Relaxed point defects in AlAsO4 (Cmmm)

Each is one defect in a periodic cell, named by the atoms that it adds and removes. Nearby atoms may have rearranged, and its site needn't be the most stable one. Unless it was free, the lattice is the bulk crystal's, which may come from another functional.

One O vacancy (Al16As16O63), relaxed in r2SCAN:
95
Lattice="6.3384 5.9934 -5.6544 6.3384 -5.9934 -5.6544 -6.3384 -5.9934 -5.6544" pbc="T T T"
O 6.378 -4.808 -15.582
O 4.373 -5.993 -14.153
O 5.137 -3.012 -14.144
O 3.177 -7.78 -12.726
As 3.178 -5.993 -12.721
O 6.336 -4.793 -12.727
O 3.177 -4.206 -12.726
As 6.342 -2.999 -12.724
O 3.169 -1.822 -12.702
O 9.491 -1.793 -12.723
O 1.206 -8.967 -11.309
Al 3.182 -8.969 -11.309
O 1.968 -5.993 -11.309
O 4.382 -5.993 -11.309
O 1.206 -3.02 -11.309
Al 3.182 -3.018 -11.309
O 5.142 -3 -11.309
O 7.547 -3.006 -11.309
Al 9.499 -3.001 -11.309
As 3.166 0 -9.969
As 0.005 -8.986 -9.899
O 3.177 -7.78 -9.891
O -0.015 -7.193 -9.895
As 3.178 -5.993 -9.897
O -0.015 -4.794 -9.895
O 6.336 -4.793 -9.891
O 3.177 -4.206 -9.891
As 0.005 -3.001 -9.899
As 6.342 -2.999 -9.893
O 3.169 -1.822 -9.916
O 9.491 -1.793 -9.895
O 0.04 -1.185 -9.928
O 6.36 -1.209 -9.885
As 9.464 0 -9.875
O 6.36 1.209 -9.885
O 1.206 -9.001 -8.493
Al 3.167 -8.991 -8.483
Al -0.033 -5.993 -8.48
O 1.95 -5.993 -8.495
O 4.373 -5.993 -8.464
O -1.201 -2.981 -8.49
O 1.206 -2.986 -8.493
Al 3.167 -2.996 -8.483
O 5.137 -3.012 -8.473
O 7.544 -3.007 -8.47
Al 9.505 -2.998 -8.48
Al 0.039 0 -8.486
O 1.958 0 -8.464
O 4.354 0 -8.515
Al 6.305 0 -8.483
O 8.289 0 -8.468
O -1.984 -5.993 -8.448
O 0.022 -7.203 -7.078
As 3.125 -5.993 -7.088
O 0.022 -4.784 -7.078
O 3.152 -4.2 -7.068
As 0.004 -2.994 -7.07
As 6.343 -2.993 -7.064
O 3.176 -1.8 -7.071
O -0.002 -1.2 -7.072
O 6.323 -1.2 -7.068
As 3.162 0 -7.083
O 6.323 1.2 -7.068
O 3.176 1.8 -7.071
As 6.343 2.993 -7.064
As -3.172 -5.993 -6.994
O 6.378 -4.808 -7.035
O -3.17 -4.171 -7.047
O -1.844 -5.993 -5.654
Al 0.022 -5.993 -5.654
O 1.944 -5.993 -5.654
O 4.311 -5.993 -5.654
Al 6.112 -5.993 -5.654
O -1.197 -2.993 -5.654
O 1.208 -2.988 -5.654
Al 3.161 -2.992 -5.654
O 5.133 -3.016 -5.654
Al 0.01 0 -5.654
O 1.964 0 -5.654
O 4.368 0 -5.654
Al 6.326 0 -5.654
O 5.133 3.016 -5.654
O -3.17 -4.171 -4.261
O 3.152 -4.2 -4.24
As 0.004 -2.994 -4.239
O 3.176 -1.8 -4.238
O -0.002 -1.2 -4.237
As 3.162 0 -4.226
O 3.176 1.8 -4.238
O -1.201 -2.981 -2.819
O 1.206 -2.986 -2.816
Al 3.167 -2.996 -2.826
Al 0.039 0 -2.822
O 1.958 0 -2.845
O 0.04 -1.185 -1.381
